Relaxed structures from a DFT study of the reaction N-Ta(NMe2)4* + NH3 → N-Ta(NH2)(NMe2)3* + HNMe2 (co-reactant's ligand exchange; following N-H* + Ta(NMe2)5 → N-Ta(NMe2)4* + HNMe2; the grafted Ta is bonded to one NH of the surface) on β-Si3N4(0001) with 6.0 NH2 and 6.0 NH per nm²

They can include metastable forms and reference structures, such as a clean host or a free molecule. Learned potentials proposed many of the starting structures, and made any amorphous part.

A slab (C8H71N74Si45Ta), relaxed in r2SCAN+rVV10 with the first 60 atoms held:
199
Lattice="13.1581 0 0 -6.5791 11.3953 0 0 0 27.5" pbc="T T F"
H 10.907 0.976 6
H 6.859 1.361 6
H 1.971 1.461 6
H 4.328 4.775 6
H 0.28 5.159 6
H 8.55 5.26 6
H -2.251 8.573 6
H 6.859 8.958 6
H 1.971 9.058 6
H 4.546 1.866 6.36
H -0.657 2.727 6.36
H 9.268 3.005 6.359
H -2.033 5.664 6.36
H 5.922 6.525 6.36
H 2.69 6.803 6.359
H 4.546 9.463 6.36
H -0.657 10.323 6.36
H -3.89 10.602 6.359
N 8.772 0 7.197
Si 10.487 0.212 7.197
Si 7.731 1.378 7.197
Si 1.52 2.207 7.197
N -0.203 2.392 7.197
N 4.609 2.426 7.197
N 8.752 2.779 7.197
N 2.193 3.798 7.197
Si 3.908 4.011 7.197
Si 1.152 5.177 7.197
Si 8.099 6.006 7.197
N -1.97 6.225 7.197
N 6.376 6.19 7.197
N 2.173 6.577 7.197
N -4.386 7.597 7.197
Si -2.672 7.809 7.197
Si 7.731 8.975 7.197
Si 1.52 9.804 7.197
N -0.203 9.989 7.197
N 4.609 10.023 7.197
N -4.406 10.375 7.197
N 4.386 0 8.649
N 10.985 1.02 8.649
N 1.97 1.372 8.649
N 6.782 1.406 8.649
Si 5.059 1.591 8.649
Si -1.152 2.42 8.649
Si 9.251 3.586 8.649
N -2.193 3.798 8.649
N 4.406 4.818 8.649
N 0.203 5.205 8.649
N 8.549 5.171 8.649
Si -1.52 5.39 8.649
Si 5.427 6.218 8.649
Si 2.672 7.384 8.649
N 4.386 7.597 8.649
N -2.173 8.617 8.649
N 1.97 8.969 8.649
N 6.782 9.003 8.649
Si 5.059 9.188 8.649
Si -1.152 10.017 8.649
Si -3.908 11.183 8.649
N 8.776 0.002 10.13
Si 10.498 0.207 10.128
Si 7.741 1.387 10.096
Si 1.502 2.208 10.098
N -0.225 2.386 10.103
N 4.616 2.417 10.09
N 8.767 2.789 10.096
N 2.191 3.799 10.13
Si 3.913 4 10.101
Si 1.16 5.189 10.099
Si 8.087 6.005 10.096
N -1.964 6.207 10.098
N 6.363 6.191 10.092
N 2.182 6.589 10.095
N -4.386 7.596 10.131
Si -2.664 7.797 10.101
Si 7.737 8.988 10.1
Si 1.509 9.808 10.1
N -0.216 9.992 10.09
N 4.622 10.015 10.098
N -4.397 10.387 10.092
N 1.958 1.377 11.542
N 6.794 1.421 11.541
Si 5.077 1.591 11.549
N 8.541 5.167 11.547
Si -3.907 11.2 11.55
N 4.388 0.004 11.641
N 10.99 0.989 11.61
Si -1.161 2.388 11.576
Si 9.251 3.588 11.562
N 4.413 4.81 11.551
N 0.216 5.213 11.555
Si -1.503 5.378 11.556
Si 5.415 6.215 11.551
Si 2.668 7.405 11.553
N 4.387 7.603 11.647
N -2.161 8.599 11.552
N 1.951 8.973 11.55
N 6.796 9.019 11.555
Si 5.073 9.195 11.564
Si -1.16 10.01 11.55
N -2.188 3.789 11.674
N -0.135 2.407 12.949
N 4.566 2.461 12.927
N 8.747 2.713 12.949
N 6.428 6.228 12.928
N -2.006 6.251 12.939
N 2.174 6.527 12.935
N -0.163 10.016 12.931
N -4.396 10.32 12.931
Si 7.713 1.34 13.006
Si 1.564 2.21 13.006
Si 3.907 4.034 13.015
Si 1.154 5.162 13.008
Si 8.122 6.022 12.986
Si -2.666 7.829 13.016
Si 7.737 8.957 13.006
Si 1.53 9.806 13.013
N 4.557 10.036 12.96
Si 10.48 0.225 13.127
N 2.201 3.806 13.178
N -4.369 7.596 13.166
N 2.189 11.388 13.175
H 4.126 1.829 13.599
H 9.499 2.642 13.632
H -2.421 5.628 13.627
H 2.925 6.494 13.623
H 6.104 6.92 13.604
H 4.117 9.378 13.603
H -3.636 10.275 13.61
H -0.483 10.711 13.608
H -0.474 3.059 13.65
N 6.685 1.229 14.382
N 2.196 1.378 14.374
H 8.213 4.236 14.445
N 4.343 4.935 14.425
N 0.157 5.13 14.444
N 8.636 5.158 14.409
N -2.237 8.725 14.426
N 6.739 8.858 14.407
N 2.068 8.968 14.419
H 1.868 0.435 14.519
H 11.955 1.195 14.478
H 5.996 1.957 14.503
H 5.321 5.155 14.549
H -0.46 5.932 14.516
H 6.043 9.583 14.501
N 10.966 0.968 14.618
H 1.731 8.03 14.576
H -1.268 8.973 14.564
H 7.246 1.102 15.215
H 2.128 1.913 15.228
H 8.373 5.678 15.24
H 10.19 4.032 15.342
H 3.932 4.59 15.282
H 0.736 5.065 15.275
H -2.683 8.432 15.284
H 7.237 8.716 15.275
H 2.043 9.527 15.261
H -1.36 3.843 15.49
H 4.49 9.969 15.535
H 7.246 3.15 15.981
N 10.912 3.665 15.971
H -6.436 11.146 15.953
H 1.059 3.156 16.422
C 4.399 9.726 16.587
H 1.48 0.589 16.735
Ta 10.738 1.42 16.697
H 8.635 3.974 16.701
H 3.627 8.954 16.699
C 0.405 0.392 16.799
N -0.367 1.626 16.797
N 8.707 1.86 16.817
C 7.977 3.114 16.801
H -2.248 4.276 16.784
H 5.342 9.281 16.938
H 6.817 0.951 17.154
C 0.417 2.756 17.227
N 4.072 10.916 17.347
H 1.622 11.256 17.315
C 7.858 0.876 17.498
H -0.223 3.573 17.569
H 7.401 3.258 17.727
H -6.333 11.196 17.716
H 1.081 2.507 18.066
H 7.839 1.045 18.586
N 10.833 2.113 18.668
H 2.995 9.758 18.738
C 3.795 10.512 18.718
H 9.022 3.183 18.835
H -0.5 1.15 19.125
H 4.681 10.049 19.177
H 3.489 11.36 19.322
C 9.859 2.857 19.438
C 11.928 1.815 19.576
H -0.712 2.725 19.916
H 10.317 3.75 19.895
H 9.46 2.264 20.279
H 11.547 1.325 20.485

A slab (C8H71N74Si45Ta), relaxed in r2SCAN+rVV10 with the first 60 atoms held:
199
Lattice="13.1581 0 0 -6.5791 11.3953 0 0 0 27.5" pbc="T T F"
H 10.907 0.976 6
H 6.859 1.361 6
H 1.971 1.461 6
H 4.328 4.775 6
H 0.28 5.159 6
H 8.55 5.26 6
H -2.251 8.573 6
H 6.859 8.958 6
H 1.971 9.058 6
H 4.546 1.866 6.36
H -0.657 2.727 6.36
H 9.268 3.005 6.359
H -2.033 5.664 6.36
H 5.922 6.525 6.36
H 2.69 6.803 6.359
H 4.546 9.463 6.36
H -0.657 10.323 6.36
H -3.89 10.602 6.359
N 8.772 0 7.197
Si 10.487 0.212 7.197
Si 7.731 1.378 7.197
Si 1.52 2.207 7.197
N -0.203 2.392 7.197
N 4.609 2.426 7.197
N 8.752 2.779 7.197
N 2.193 3.798 7.197
Si 3.908 4.011 7.197
Si 1.152 5.177 7.197
Si 8.099 6.006 7.197
N -1.97 6.225 7.197
N 6.376 6.19 7.197
N 2.173 6.577 7.197
N -4.386 7.597 7.197
Si -2.672 7.809 7.197
Si 7.731 8.975 7.197
Si 1.52 9.804 7.197
N -0.203 9.989 7.197
N 4.609 10.023 7.197
N -4.406 10.375 7.197
N 4.386 0 8.649
N 10.985 1.02 8.649
N 1.97 1.372 8.649
N 6.782 1.406 8.649
Si 5.059 1.591 8.649
Si -1.152 2.42 8.649
Si 9.251 3.586 8.649
N -2.193 3.798 8.649
N 4.406 4.818 8.649
N 0.203 5.205 8.649
N 8.549 5.171 8.649
Si -1.52 5.39 8.649
Si 5.427 6.218 8.649
Si 2.672 7.384 8.649
N 4.386 7.597 8.649
N -2.173 8.617 8.649
N 1.97 8.969 8.649
N 6.782 9.003 8.649
Si 5.059 9.188 8.649
Si -1.152 10.017 8.649
Si -3.908 11.183 8.649
N 8.776 0.001 10.132
Si 10.497 0.203 10.116
Si 7.74 1.389 10.101
Si 1.503 2.207 10.101
N -0.224 2.388 10.099
N 4.618 2.413 10.096
N 8.764 2.791 10.097
N 2.191 3.796 10.129
Si 3.913 3.998 10.103
Si 1.16 5.188 10.1
Si 8.084 6.007 10.1
N -1.962 6.21 10.096
N 6.36 6.19 10.093
N 2.181 6.589 10.093
N -4.385 7.597 10.131
Si -2.664 7.797 10.102
Si 7.739 8.987 10.099
Si 1.507 9.806 10.101
N -0.217 9.99 10.092
N 4.622 10.014 10.095
N -4.396 10.387 10.092
Si -3.906 11.197 11.55
N 4.389 0.002 11.641
N 10.995 0.994 11.591
N 1.947 1.37 11.554
N 6.8 1.42 11.553
Si 5.08 1.587 11.556
Si -1.168 2.407 11.562
Si 9.246 3.603 11.557
N 4.41 4.798 11.558
N 0.219 5.22 11.555
N 8.527 5.174 11.554
Si -1.5 5.385 11.556
Si 5.41 6.206 11.551
Si 2.669 7.403 11.553
N 4.386 7.598 11.637
N -2.162 8.596 11.556
N 1.948 8.972 11.554
N 6.799 9.021 11.554
Si 5.078 9.183 11.553
Si -1.163 10.006 11.552
N -2.194 3.8 11.653
N -0.165 2.439 12.947
N 4.566 2.45 12.936
N 8.756 2.721 12.938
N -2.013 6.246 12.941
N 6.415 6.234 12.929
N 2.187 6.524 12.934
N -0.161 10.027 12.932
N 4.554 10.029 12.939
N -4.383 10.312 12.929
Si 7.724 1.357 13.019
Si 1.536 2.212 13.01
Si 3.903 4.023 13.027
Si 1.159 5.165 13.013
Si 8.104 6.012 13.01
Si -2.675 7.82 13.02
Si 7.735 8.957 13.011
Si 1.53 9.805 13.016
Si 10.475 0.206 13.065
N 2.195 3.795 13.171
N -4.379 7.592 13.177
N 2.195 11.391 13.18
H -0.467 3.164 13.6
H -2.434 5.615 13.622
H 2.935 6.482 13.626
H 6.074 6.905 13.616
H 4.136 9.381 13.604
H -3.624 10.258 13.608
H -0.495 10.703 13.618
H 4.224 1.826 13.662
H 9.459 2.755 13.671
H 12.023 1.251 14.323
H 1.721 0.371 14.402
N 2.012 1.343 14.432
N 6.752 1.269 14.437
N 4.341 4.915 14.44
N 0.166 5.098 14.422
N 8.631 5.178 14.426
N -2.231 8.718 14.427
N 6.742 8.903 14.418
N 2.063 8.97 14.425
N 11.062 0.946 14.543
H 5.325 5.129 14.531
H 8.255 4.254 14.588
H -0.494 5.848 14.571
H 1.749 8.019 14.557
H -1.251 8.926 14.56
H 6.102 9.673 14.552
H 6.134 2.038 14.657
H 7.352 1.061 15.229
H 1.579 1.773 15.244
H 4.009 4.469 15.288
H 0.665 4.866 15.271
H 8.566 5.74 15.264
H -2.668 8.415 15.286
H 7.248 8.704 15.27
H 1.974 9.513 15.273
H -2.108 3.83 15.384
H 4.301 9.227 15.668
H 3.669 1.425 15.845
H 5.076 0.852 16.414
C -2.208 4.037 16.449
Ta 10.92 0.95 16.525
N 4.387 1.584 16.552
H 10.065 4.673 16.59
C 4.399 9.191 16.749
H 1.592 0.016 16.765
H -1.336 4.637 16.757
H 8.476 2.977 16.899
H 0.608 11.033 16.868
N 8.887 0.903 17.023
H 7.037 1.956 17.011
H 5.32 8.637 16.992
H 6.741 10.387 16.951
N -0.226 1.062 17.079
H 1.509 2.285 17.122
H 3.561 8.585 17.131
N 10.834 2.825 17.22
H -0.019 3.148 17.334
H 2.116 10.216 17.313
N 4.409 10.509 17.333
C -5.945 11.303 17.295
C 8.073 2.072 17.35
C 1.544 11.132 17.441
H 3.953 1.406 17.452
C 0.501 2.223 17.563
H 8.017 2.223 18.439
H -5.694 11.184 18.362
H 1.248 11.202 18.5
C 10.714 3.108 18.629
H 0.665 2.175 18.653
H 9.889 3.807 18.824
C 4.48 10.437 18.774
H -1.527 3.564 19.032
H 5.363 9.869 19.102
H 11.132 0.039 19.217
H 10.513 2.197 19.198
H 3.593 9.944 19.199

A slab (C8H71N74Si45Ta), relaxed in r2SCAN+rVV10 with the first 60 atoms held:
199
Lattice="13.1581 0 0 -6.5791 11.3953 0 0 0 27.5" pbc="T T F"
H 10.907 0.976 6
H 6.859 1.361 6
H 1.971 1.461 6
H 4.328 4.775 6
H 0.28 5.159 6
H 8.55 5.26 6
H -2.251 8.573 6
H 6.859 8.958 6
H 1.971 9.058 6
H 4.546 1.866 6.36
H -0.657 2.727 6.36
H 9.268 3.005 6.359
H -2.033 5.664 6.36
H 5.922 6.525 6.36
H 2.69 6.803 6.359
H 4.546 9.463 6.36
H -0.657 10.323 6.36
H -3.89 10.602 6.359
N 8.772 0 7.197
Si 10.487 0.212 7.197
Si 7.731 1.378 7.197
Si 1.52 2.207 7.197
N -0.203 2.392 7.197
N 4.609 2.426 7.197
N 8.752 2.779 7.197
N 2.193 3.798 7.197
Si 3.908 4.011 7.197
Si 1.152 5.177 7.197
Si 8.099 6.006 7.197
N -1.97 6.225 7.197
N 6.376 6.19 7.197
N 2.173 6.577 7.197
N -4.386 7.597 7.197
Si -2.672 7.809 7.197
Si 7.731 8.975 7.197
Si 1.52 9.804 7.197
N -0.203 9.989 7.197
N 4.609 10.023 7.197
N -4.406 10.375 7.197
N 4.386 0 8.649
N 10.985 1.02 8.649
N 1.97 1.372 8.649
N 6.782 1.406 8.649
Si 5.059 1.591 8.649
Si -1.152 2.42 8.649
Si 9.251 3.586 8.649
N -2.193 3.798 8.649
N 4.406 4.818 8.649
N 0.203 5.205 8.649
N 8.549 5.171 8.649
Si -1.52 5.39 8.649
Si 5.427 6.218 8.649
Si 2.672 7.384 8.649
N 4.386 7.597 8.649
N -2.173 8.617 8.649
N 1.97 8.969 8.649
N 6.782 9.003 8.649
Si 5.059 9.188 8.649
Si -1.152 10.017 8.649
Si -3.908 11.183 8.649
N 8.78 0.003 10.125
Si 10.502 0.207 10.131
Si 7.745 1.386 10.093
Si 1.499 2.202 10.106
N -0.227 2.384 10.104
N 4.615 2.414 10.092
N 8.763 2.791 10.096
N 2.19 3.792 10.128
Si 3.908 3.998 10.098
Si 1.161 5.186 10.097
Si 8.088 6.006 10.1
N -1.965 6.207 10.096
N 6.363 6.19 10.092
N 2.188 6.583 10.09
N 8.769 7.598 10.13
Si -2.667 7.795 10.099
Si 7.736 8.992 10.101
Si 1.511 9.81 10.097
N -0.216 9.992 10.09
N 4.623 10.014 10.101
N -4.396 10.391 10.096
N 6.797 1.406 11.536
Si 5.084 1.585 11.544
N 4.404 4.807 11.548
N 0.219 5.214 11.548
Si 5.414 6.207 11.545
Si 2.672 7.404 11.545
N -2.167 8.598 11.549
N 1.956 8.97 11.538
Si -1.159 10.001 11.549
N 10.998 0.987 11.615
N 1.945 1.373 11.565
Si -1.164 2.396 11.577
Si 9.242 3.592 11.563
N 8.537 5.172 11.552
Si -1.501 5.377 11.556
N 6.797 9.032 11.559
Si 5.073 9.196 11.569
Si -3.907 11.201 11.557
N 4.39 0.001 11.651
N 10.962 3.791 11.664
N 4.393 7.601 11.65
N 4.587 2.471 12.92
N 8.729 2.712 12.946
N -1.999 6.249 12.939
N 6.43 6.194 12.92
N 2.177 6.528 12.92
N -0.161 9.982 12.931
N -4.381 10.316 12.945
Si 7.718 1.324 12.998
Si 1.542 2.217 13.033
N -0.151 2.439 12.957
Si 3.902 4.034 13.013
Si 1.155 5.169 13.005
Si 8.127 6.011 13.008
Si -2.664 7.819 13.013
Si 7.744 8.953 13.008
Si 1.534 9.789 13.008
N 4.551 10.025 12.98
Si 10.482 0.226 13.131
N 2.202 3.805 13.182
N -4.369 7.594 13.165
N 2.19 11.372 13.153
H 4.286 1.827 13.642
H 9.49 2.653 13.622
H -0.458 3.151 13.622
H -2.399 5.618 13.631
H 2.898 6.542 13.637
H 4.021 9.382 13.574
H -3.586 10.191 13.575
H -0.495 10.662 13.614
H 6.01 6.748 13.656
H 5.828 9.255 14.322
H 2.135 0.39 14.427
N 6.673 1.188 14.374
H 11.711 1.617 14.416
N 4.356 4.907 14.44
N 0.171 5.112 14.41
N 8.671 5.195 14.422
N -2.247 8.728 14.424
N 2.102 8.984 14.408
N 6.789 8.957 14.443
N 2.007 1.391 14.475
N 10.887 1.044 14.604
H 6.124 2 14.616
H 8.346 4.255 14.582
H 5.341 4.99 14.646
H -0.488 5.858 14.576
H -1.27 8.928 14.587
H 1.761 8.075 14.674
H 6.867 8.154 15.048
H 2.645 1.84 15.112
H 7.172 0.846 15.185
H 2.369 9.572 15.188
H 3.831 4.658 15.267
H 0.637 4.816 15.255
H 8.708 5.734 15.275
H -2.715 8.434 15.269
H 8.726 2.621 15.525
H 6.59 10.565 15.603
H 0.463 0.711 15.781
H 10.68 3.793 15.819
H 4.136 8.356 15.858
N 6.5 11.367 16.238
H -1.094 4.639 16.474
H 5.57 9.138 16.539
H 7.37 2.403 16.645
C 8.441 2.635 16.572
H 0.948 3.145 16.568
Ta 10.966 0.824 16.727
C -1.785 3.815 16.663
C 4.508 8.973 16.692
N -1.074 2.558 16.822
N 3.775 10.221 16.813
H 8.568 3.654 16.964
H -6.164 11.118 17.089
H 2.093 9.008 17.239
N 9.232 1.683 17.321
C 0.252 2.78 17.342
H 1.831 10.74 17.477
H 10.797 4.08 17.567
H 4.406 8.359 17.599
C 2.562 9.941 17.582
H 0.678 1.865 17.755
H 0.253 3.524 18.153
H 7.629 1.334 18.645
N 11.539 0.561 18.71
C 8.69 1.621 18.672
H 2.778 9.809 18.654
H 5.261 9.876 18.737
H 8.742 2.604 19.162
H 11.394 2.604 19.201
H 9.232 0.9 19.275
C 5.365 10.743 19.38
C 11.724 1.663 19.635
H 6.419 10.798 19.709
H -0.385 1.775 19.95
H 4.778 10.561 20.295
H 11.143 1.494 20.555

A slab (C8H71N74Si45Ta), relaxed in r2SCAN+rVV10 with the first 60 atoms held:
199
Lattice="13.1581 0 0 -6.5791 11.3953 0 0 0 27.5" pbc="T T F"
H 10.907 0.976 6
H 6.859 1.361 6
H 1.971 1.461 6
H 4.328 4.775 6
H 0.28 5.159 6
H 8.55 5.26 6
H -2.251 8.573 6
H 6.859 8.958 6
H 1.971 9.058 6
H 4.546 1.866 6.36
H -0.657 2.727 6.36
H 9.268 3.005 6.359
H -2.033 5.664 6.36
H 5.922 6.525 6.36
H 2.69 6.803 6.359
H 4.546 9.463 6.36
H -0.657 10.323 6.36
H -3.89 10.602 6.359
N 8.772 0 7.197
Si 10.487 0.212 7.197
Si 7.731 1.378 7.197
Si 1.52 2.207 7.197
N -0.203 2.392 7.197
N 4.609 2.426 7.197
N 8.752 2.779 7.197
N 2.193 3.798 7.197
Si 3.908 4.011 7.197
Si 1.152 5.177 7.197
Si 8.099 6.006 7.197
N -1.97 6.225 7.197
N 6.376 6.19 7.197
N 2.173 6.577 7.197
N -4.386 7.597 7.197
Si -2.672 7.809 7.197
Si 7.731 8.975 7.197
Si 1.52 9.804 7.197
N -0.203 9.989 7.197
N 4.609 10.023 7.197
N -4.406 10.375 7.197
N 4.386 0 8.649
N 10.985 1.02 8.649
N 1.97 1.372 8.649
N 6.782 1.406 8.649
Si 5.059 1.591 8.649
Si -1.152 2.42 8.649
Si 9.251 3.586 8.649
N -2.193 3.798 8.649
N 4.406 4.818 8.649
N 0.203 5.205 8.649
N 8.549 5.171 8.649
Si -1.52 5.39 8.649
Si 5.427 6.218 8.649
Si 2.672 7.384 8.649
N 4.386 7.597 8.649
N -2.173 8.617 8.649
N 1.97 8.969 8.649
N 6.782 9.003 8.649
Si 5.059 9.188 8.649
Si -1.152 10.017 8.649
Si -3.908 11.183 8.649
N 8.776 0.001 10.132
Si 10.496 0.204 10.115
Si 7.74 1.389 10.1
Si 1.503 2.207 10.1
N -0.225 2.387 10.102
N 4.619 2.414 10.095
N 8.767 2.789 10.098
N 2.191 3.797 10.127
Si 3.913 3.997 10.101
Si 1.16 5.188 10.1
Si 8.085 6.007 10.099
N -1.962 6.209 10.097
N 6.36 6.189 10.093
N 2.18 6.59 10.093
N -4.386 7.596 10.123
Si -2.665 7.797 10.101
Si 7.74 8.986 10.098
Si 1.507 9.807 10.101
N -0.218 9.992 10.093
N 4.619 10.013 10.095
N -4.397 10.388 10.092
N 6.795 9.017 11.548
N 4.386 0.003 11.644
N 10.993 0.993 11.594
N 1.95 1.376 11.551
N 6.8 1.418 11.553
Si 5.08 1.588 11.557
Si -1.164 2.403 11.57
Si 9.248 3.601 11.56
N 4.409 4.8 11.554
N 0.219 5.214 11.555
N 8.531 5.172 11.552
Si -1.501 5.386 11.559
Si 5.412 6.206 11.551
Si 2.667 7.403 11.552
N 4.385 7.597 11.64
N -2.165 8.6 11.552
N 1.949 8.973 11.553
Si 5.078 9.181 11.551
Si -1.165 10.007 11.553
Si -3.91 11.199 11.552
N -2.191 3.797 11.664
N 4.573 2.454 12.94
N 8.748 2.724 12.943
N 6.414 6.218 12.931
N -2.005 6.256 12.942
N 2.18 6.526 12.934
N -0.167 10.016 12.935
N 4.56 10.028 12.94
N -4.405 10.323 12.93
Si 7.721 1.354 13.019
Si 1.547 2.206 13.015
N -0.158 2.417 12.96
Si 3.903 4.024 13.019
Si 1.156 5.164 13.011
Si 8.108 6.014 13.006
Si -2.681 7.827 13.016
Si 7.731 8.957 13.005
Si 1.525 9.802 13.015
Si 10.471 0.199 13.062
N -4.383 7.594 13.141
N 2.197 3.797 13.176
N 2.192 11.388 13.182
H 4.171 1.823 13.632
H -0.46 3.141 13.614
H -2.428 5.629 13.625
H 2.932 6.488 13.621
H 6.08 6.897 13.616
H 4.154 9.378 13.61
H -3.654 10.28 13.618
H -0.507 10.682 13.628
H 9.439 2.774 13.685
H 12.02 1.227 14.343
N 6.739 1.26 14.429
N 2.116 1.364 14.411
N 4.335 4.928 14.431
N 0.161 5.092 14.421
N 8.648 5.218 14.439
N -2.284 8.717 14.44
N 6.759 8.87 14.426
N 2.062 8.968 14.426
H 1.778 0.417 14.516
N 11.055 0.927 14.553
H 6.099 2.019 14.612
H 5.315 5.131 14.564
H -0.498 5.842 14.571
H 1.734 8.021 14.556
H -1.315 8.915 14.643
H 6.15 9.652 14.619
H 8.261 4.31 14.656
H 7.314 1.052 15.237
H 8.629 5.835 15.243
H 7.298 8.601 15.241
H 1.965 1.886 15.264
H 3.91 4.585 15.282
H 0.653 4.847 15.269
H -2.803 8.422 15.257
H 1.955 9.515 15.27
H -2.11 3.785 15.377
H 4.296 9.177 15.641
C -2.218 3.995 16.44
Ta 10.896 0.906 16.527
H 10.056 4.636 16.568
C 4.389 9.137 16.722
H -5.033 11.355 16.739
H -1.345 4.591 16.753
H 8.45 2.928 16.926
H 0.575 11.002 16.898
N 8.865 0.855 17.041
H 7.016 1.897 17.023
H 5.317 8.593 16.965
H 6.701 10.328 16.96
N -0.259 1.002 17.102
H 1.485 2.201 17.137
N -4.49 7.808 17.11
H 3.557 8.518 17.096
N 10.812 2.786 17.215
H -0.033 3.087 17.325
H 2.086 10.166 17.302
N 4.379 10.45 17.315
C -5.976 11.242 17.296
C 8.05 2.02 17.372
H -4.451 8.789 17.37
H 7.801 7.449 17.495
C 1.522 11.082 17.454
C 0.475 2.16 17.573
H -3.742 7.347 17.617
H -5.697 11.121 18.358
H 7.983 2.165 18.462
H 1.248 11.137 18.521
C 10.692 3.079 18.622
H 0.63 2.129 18.665
H 9.864 3.778 18.812
C 4.445 10.364 18.755
H -1.551 3.541 19.021
H 5.346 9.822 19.081
H 10.494 2.172 19.198
H 3.574 9.834 19.168
H 4.48 11.356 19.212

A slab (C8H68N73Si45Ta), relaxed in r2SCAN+rVV10 with the first 60 atoms held:
195
Lattice="13.1581 0 0 -6.5791 11.3953 0 0 0 27.5" pbc="T T F"
H 10.907 0.976 6
H 6.859 1.361 6
H 1.971 1.461 6
H 4.328 4.775 6
H 0.28 5.159 6
H 8.55 5.26 6
H -2.251 8.573 6
H 6.859 8.958 6
H 1.971 9.058 6
H 4.546 1.866 6.36
H -0.657 2.727 6.36
H 9.268 3.005 6.359
H -2.033 5.664 6.36
H 5.922 6.525 6.36
H 2.69 6.803 6.359
H 4.546 9.463 6.36
H -0.657 10.323 6.36
H -3.89 10.602 6.359
N 8.772 0 7.197
Si 10.487 0.212 7.197
Si 7.731 1.378 7.197
Si 1.52 2.207 7.197
N -0.203 2.392 7.197
N 4.609 2.426 7.197
N 8.752 2.779 7.197
N 2.193 3.798 7.197
Si 3.908 4.011 7.197
Si 1.152 5.177 7.197
Si 8.099 6.006 7.197
N -1.97 6.225 7.197
N 6.376 6.19 7.197
N 2.173 6.577 7.197
N -4.386 7.597 7.197
Si -2.672 7.809 7.197
Si 7.731 8.975 7.197
Si 1.52 9.804 7.197
N -0.203 9.989 7.197
N 4.609 10.023 7.197
N -4.406 10.375 7.197
N 4.386 0 8.649
N 10.985 1.02 8.649
N 1.97 1.372 8.649
N 6.782 1.406 8.649
Si 5.059 1.591 8.649
Si -1.152 2.42 8.649
Si 9.251 3.586 8.649
N -2.193 3.798 8.649
N 4.406 4.818 8.649
N 0.203 5.205 8.649
N 8.549 5.171 8.649
Si -1.52 5.39 8.649
Si 5.427 6.218 8.649
Si 2.672 7.384 8.649
N 4.386 7.597 8.649
N -2.173 8.617 8.649
N 1.97 8.969 8.649
N 6.782 9.003 8.649
Si 5.059 9.188 8.649
Si -1.152 10.017 8.649
Si -3.908 11.183 8.649
N 8.775 0.001 10.131
Si 10.496 0.204 10.116
Si 7.74 1.389 10.1
Si 1.503 2.207 10.101
N -0.224 2.388 10.101
N 4.619 2.414 10.095
N 8.766 2.79 10.098
N 2.191 3.797 10.128
Si 3.913 3.997 10.101
Si 1.16 5.188 10.1
Si 8.085 6.006 10.1
N -1.962 6.209 10.097
N 6.361 6.189 10.093
N 2.18 6.589 10.092
N -4.385 7.596 10.13
Si -2.664 7.797 10.102
Si 7.739 8.987 10.099
Si 1.506 9.807 10.1
N -0.218 9.991 10.092
N 4.62 10.013 10.095
N -4.397 10.388 10.092
N 4.387 0.005 11.641
N 10.995 0.992 11.593
N 1.95 1.375 11.552
N 6.8 1.421 11.553
Si 5.08 1.59 11.557
Si -1.163 2.402 11.569
Si 9.25 3.601 11.559
N 4.41 4.799 11.555
N 0.218 5.216 11.556
N 8.531 5.172 11.555
Si -1.5 5.386 11.559
Si 5.411 6.206 11.55
Si 2.666 7.402 11.551
N 4.384 7.596 11.637
N -2.166 8.599 11.555
N 1.947 8.971 11.552
N 6.796 9.017 11.552
Si 5.076 9.179 11.55
Si -1.165 10.009 11.553
Si -3.909 11.201 11.551
N -2.19 3.797 11.662
N 4.573 2.455 12.94
N 8.757 2.717 12.941
N 6.415 6.228 12.93
N -2.012 6.253 12.941
N 2.179 6.525 12.933
N -0.164 10.025 12.932
N 4.551 10.024 12.936
N -4.398 10.32 12.928
Si 7.723 1.354 13.018
Si 1.547 2.205 13.017
N -0.157 2.416 12.958
Si 3.903 4.024 13.021
Si 1.155 5.162 13.013
Si 8.107 6.013 13.009
Si -2.679 7.827 13.02
Si 7.732 8.961 13.009
Si 1.526 9.802 13.014
Si 10.472 0.199 13.062
N 2.197 3.796 13.176
N -4.383 7.595 13.175
N 2.192 11.388 13.178
H 4.173 1.824 13.633
H -0.464 3.133 13.617
H -2.427 5.624 13.626
H 2.93 6.49 13.621
H 6.075 6.9 13.616
H 4.132 9.375 13.601
H -3.649 10.288 13.618
H -0.496 10.703 13.619
H 9.462 2.747 13.671
H 12.023 1.212 14.349
N 6.741 1.263 14.429
N 2.116 1.364 14.411
N 4.334 4.932 14.428
N 0.16 5.088 14.421
N 8.639 5.181 14.426
N -2.249 8.732 14.426
N 6.737 8.904 14.418
N 2.063 8.967 14.422
H 1.772 0.421 14.528
N 11.055 0.92 14.551
H 6.098 2.02 14.609
H 8.272 4.253 14.587
H 5.314 5.13 14.572
H -0.497 5.838 14.579
H 1.737 8.021 14.555
H -1.275 8.949 14.578
H 6.104 9.681 14.55
H 7.316 1.058 15.238
H 1.984 1.89 15.264
H 3.894 4.614 15.281
H 0.641 4.826 15.27
H 8.58 5.742 15.265
H -2.708 8.447 15.279
H 7.248 8.713 15.269
H 1.97 9.514 15.267
H -2.134 3.761 15.373
H 4.329 9.168 15.64
C -2.222 3.974 16.438
Ta 10.885 0.892 16.528
H 10.06 4.623 16.581
H -1.341 4.564 16.737
C 4.382 9.125 16.723
H -5.056 11.304 16.76
H 8.452 2.936 16.937
H 0.544 11.022 16.881
N 8.847 0.858 17.029
H 7.008 1.917 17.036
H 5.3 8.584 17.003
H 6.671 10.293 17.013
N -0.273 0.974 17.1
H 1.491 2.141 17.139
H 3.537 8.504 17.065
N 10.814 2.769 17.219
H -0.013 3.065 17.259
H 2.049 10.168 17.272
N 4.342 10.438 17.315
C -5.998 11.213 17.321
C 8.046 2.027 17.377
C 1.493 11.088 17.434
C 0.47 2.136 17.551
H -5.716 11.116 18.383
H 7.99 2.164 18.468
H 1.224 11.136 18.502
H 0.598 2.14 18.646
C 10.719 3.07 18.627
H 9.883 3.754 18.832
C 4.374 10.355 18.757
H -1.524 3.552 19
H 3.517 9.787 19.147
H 5.29 9.856 19.108
H 10.553 2.163 19.213
H 4.347 11.348 19.213
